Relaxed structures: P4/mmm CoPt(101) on P63/mmc SrAgP(10-10)

3 cells of CoPt(101) on 1 of SrAgP(10-10), with [10-1] along [1-210]; the film is strained by +2.9% and −3.9% in the plane and +0.5% along its normal. The learned potential PET-MAD placed the film on the substrate, for up to three pairs of terminations. DFT then relaxed up to 6 Å on each side of the interface, with the rest of the substrate held and the rest of the film rigid, and the same atoms of each slab alone.

The interface (12 Ag, 18 Co, 12 P, 18 Pt and 12 Sr atoms), relaxed in r2SCAN+rVV10:
72
Lattice="4.394 0 0 0 8.2512 0 0 0 50.4" pbc="T T F"
Ag 2.198 6.186 7.586
P 0.002 6.184 8.568
Sr 2.201 0.007 9.899
Sr 2.197 4.12 9.897
P 4.393 2.064 10.997
Ag 4.392 6.186 11.099
Ag 2.199 2.063 12.361
P 2.195 6.192 12.361
Sr 0 0 13.626
Sr 0 4.126 13.626
P 2.197 2.063 14.894
Ag 2.197 6.188 14.894
Ag 0 2.063 16.162
P 0 6.188 16.162
Sr 2.197 0 17.431
Sr 2.197 4.126 17.431
P 0 2.063 18.699
Ag 0 6.188 18.699
Ag 2.197 2.063 19.968
P 2.197 6.188 19.968
Sr 0 0 21.236
Sr 0 4.126 21.236
P 2.197 2.063 22.505
Ag 2.197 6.188 22.505
Ag 0 2.063 23.773
P 0 6.188 23.773
Sr 2.197 0 25.041
Sr 2.197 4.126 25.041
Ag 4.393 6.309 26.328
P 4.393 1.864 26.446
P 2.196 5.815 27.39
Ag 2.192 2.519 27.599
Sr 0.002 4.897 29.172
Sr 2.185 8.024 29.185
Ag 4.382 1.857 29.365
P 2.216 2.898 30.211
Pt 1.394 1.467 31.855
Pt 1.441 4.31 31.89
Pt 1.4 6.984 31.867
Co 3.611 0.077 32.01
Co 3.619 2.908 32.018
Co 3.562 5.726 32.102
Co 2.091 0.133 34.066
Pt 4.3 1.51 34.143
Co 2.084 2.894 34.108
Pt 4.291 4.271 34.124
Co 2.081 5.664 34.15
Pt 4.301 7.044 34.196
Co 0.525 0.154 36.34
Pt 2.729 1.531 36.307
Co 0.538 2.909 36.301
Pt 2.73 4.275 36.31
Co 0.526 5.652 36.329
Pt 2.713 7.041 36.322
Co 3.357 0.159 38.496
Pt 1.16 1.534 38.496
Co 3.357 2.909 38.496
Pt 1.16 4.284 38.496
Co 3.357 5.659 38.496
Pt 1.16 7.035 38.496
Co 1.857 0.159 40.676
Pt 4.054 1.534 40.676
Co 1.857 2.909 40.676
Pt 4.054 4.284 40.676
Co 1.857 5.659 40.676
Pt 4.054 7.035 40.676
Co 0.357 0.159 42.856
Pt 2.554 1.534 42.856
Co 0.357 2.909 42.856
Pt 2.554 4.284 42.856
Co 0.357 5.659 42.856
Pt 2.554 7.035 42.856

The strained slab of P4/mmm CoPt(101) alone (18 Co and 18 Pt atoms), relaxed in r2SCAN+rVV10:
36
Lattice="4.394 0 0 0 8.2512 0 0 0 24" pbc="T T F"
Pt 1.474 1.522 6.547
Pt 1.474 4.272 6.547
Pt 1.474 7.023 6.547
Co 3.628 0.143 6.631
Co 3.628 2.894 6.631
Co 3.628 5.644 6.631
Co 2.095 0.163 8.701
Pt 4.308 1.539 8.747
Co 2.095 2.913 8.701
Pt 4.308 4.289 8.747
Co 2.095 5.663 8.701
Pt 4.308 7.04 8.747
Co 0.58 0.163 10.918
Pt 2.778 1.537 10.905
Co 0.58 2.914 10.918
Pt 2.778 4.288 10.905
Co 0.58 5.664 10.918
Pt 2.778 7.038 10.905
Co 3.466 0.157 13.09
Pt 1.269 1.532 13.09
Co 3.466 2.907 13.09
Pt 1.269 4.282 13.09
Co 3.466 5.658 13.09
Pt 1.269 7.033 13.09
Co 1.966 0.157 15.27
Pt 4.163 1.532 15.27
Co 1.966 2.907 15.27
Pt 4.163 4.282 15.27
Co 1.966 5.658 15.27
Pt 4.163 7.033 15.27
Co 0.466 0.157 17.45
Pt 2.663 1.532 17.45
Co 0.466 2.907 17.45
Pt 2.663 4.282 17.45
Co 0.466 5.658 17.45
Pt 2.663 7.033 17.45
